Relaxed surfaces of CsTe3La2 (P-3m1)

Miller indices refer to the conventional cell with roughly a = 4.7 Å, c = 12.9 Å. A slab's termination, or an adsorbate's site, needn't be the most stable one. Unless it was free, the lattice is the bulk crystal's, which may come from another functional.

A (0001) slab (2 Cs, 4 La and 6 Te atoms), relaxed in r2SCAN:
12
Lattice="4.6734 0 0 0 8.0945 0 0 0 29.1522" pbc="T T F"
Cs 0 8.092 8.546
Te 0 2.724 10.898
Te 2.337 6.72 10.911
La 2.337 1.375 12.666
La 0 5.371 12.687
Te 0 0 14.56
Te 2.337 4.047 14.592
La 0 2.672 16.486
La 2.337 6.77 16.465
Te 0 5.422 18.241
Te 2.337 1.324 18.255
Cs 2.337 4.05 20.606

A (0001) slab with Cs beyond the crystal's formula (2 Cs, 2 La and 3 Te atoms), relaxed in r2SCAN:
7
Lattice="4.6734 0 0 -2.3367 4.0473 0 0 0 29.1522" pbc="T T F"
Cs 0 0 8.395
Te 0 2.698 10.901
La 2.337 1.349 12.736
Te 0 0 14.576
La 0 2.698 16.416
Te 2.337 1.349 18.251
Cs 0 0 20.757

A (0001) slab with La2Te3 beyond the crystal's formula (1 Cs, 4 La and 6 Te atoms), relaxed in r2SCAN:
11
Lattice="4.6734 0 0 -2.3367 4.0473 0 0 0 36.4897" pbc="T T F"
Te 0 2.698 8.207
La 2.337 1.349 9.773
Te 0 0 11.848
La 0 2.698 13.765
Te 2.337 1.349 15.531
Cs 0 0 18.245
Te 0 2.698 20.958
La 2.337 1.349 22.725
Te 0 0 24.641
La 0 2.698 26.716
Te 2.337 1.349 28.282
